Relaxed structures: R-3m PtCoO2(0001) on P4/mmm NbIr(101)

2 cells of PtCoO2(0001) on 1 of NbIr(101), with [1-210] along [010]; the film is strained by +1.3% and −1.6% in the plane and +0.3% along its normal. The learned potential PET-MAD placed the film on the substrate, for up to three pairs of terminations. DFT then relaxed up to 6 Å on each side of the interface, with the rest of the substrate held and the rest of the film rigid, and the same atoms of each slab alone.

The interface (4 Co, 6 Ir, 6 Nb, 8 O and 4 Pt atoms), relaxed in r2SCAN+rVV10:
28
Lattice="2.8529 0 0 0 4.7974 0 0 0 38.4" pbc="T T F"
Nb 0.001 0.374 7.39
Ir 1.431 2.772 7.582
Ir 1.426 0.454 9.611
Nb 2.852 2.817 9.834
Ir 1.426 2.107 12.055
Nb 0 4.505 12.055
Nb 0 1.404 14.349
Ir 1.426 3.803 14.349
Nb 0.001 3.081 16.648
Ir 1.427 0.692 16.655
Nb 0.001 0.035 18.941
Ir 1.428 2.427 18.918
Pt 1.428 0.879 21.117
Pt 0.002 3.243 21.119
O 0.002 3.245 23.244
O 1.429 0.833 23.253
Co 0.002 0.053 24.216
Co 1.429 2.454 24.213
O 0.003 1.667 25.184
O 1.429 4.065 25.184
Pt 0.006 1.662 27.189
Pt 1.433 4.06 27.189
O 0.015 1.658 29.159
O 1.441 4.057 29.159
Co 1.439 0.874 30.16
Co 0.013 3.272 30.16
O 0.013 0.083 31.033
O 1.439 2.482 31.033

The strained slab of R-3m PtCoO2(0001) alone (4 Co, 8 O and 4 Pt atoms), relaxed in r2SCAN+rVV10:
16
Lattice="2.8529 0 0 0 4.7974 0 0 0 23.04" pbc="T T F"
Pt 1.427 0.904 6.616
Pt 0.001 3.303 6.616
O 1.427 0.869 8.659
O 0.001 3.267 8.659
Co 0.001 0.082 9.624
Co 1.427 2.481 9.625
O 0.001 1.695 10.599
O 1.427 4.095 10.6
Pt 0.005 1.691 12.606
Pt 1.432 4.09 12.606
O 0.013 1.688 14.576
O 1.44 4.086 14.576
Co 1.438 0.903 15.577
Co 0.012 3.302 15.577
O 0.011 0.113 16.45
O 1.438 2.511 16.45
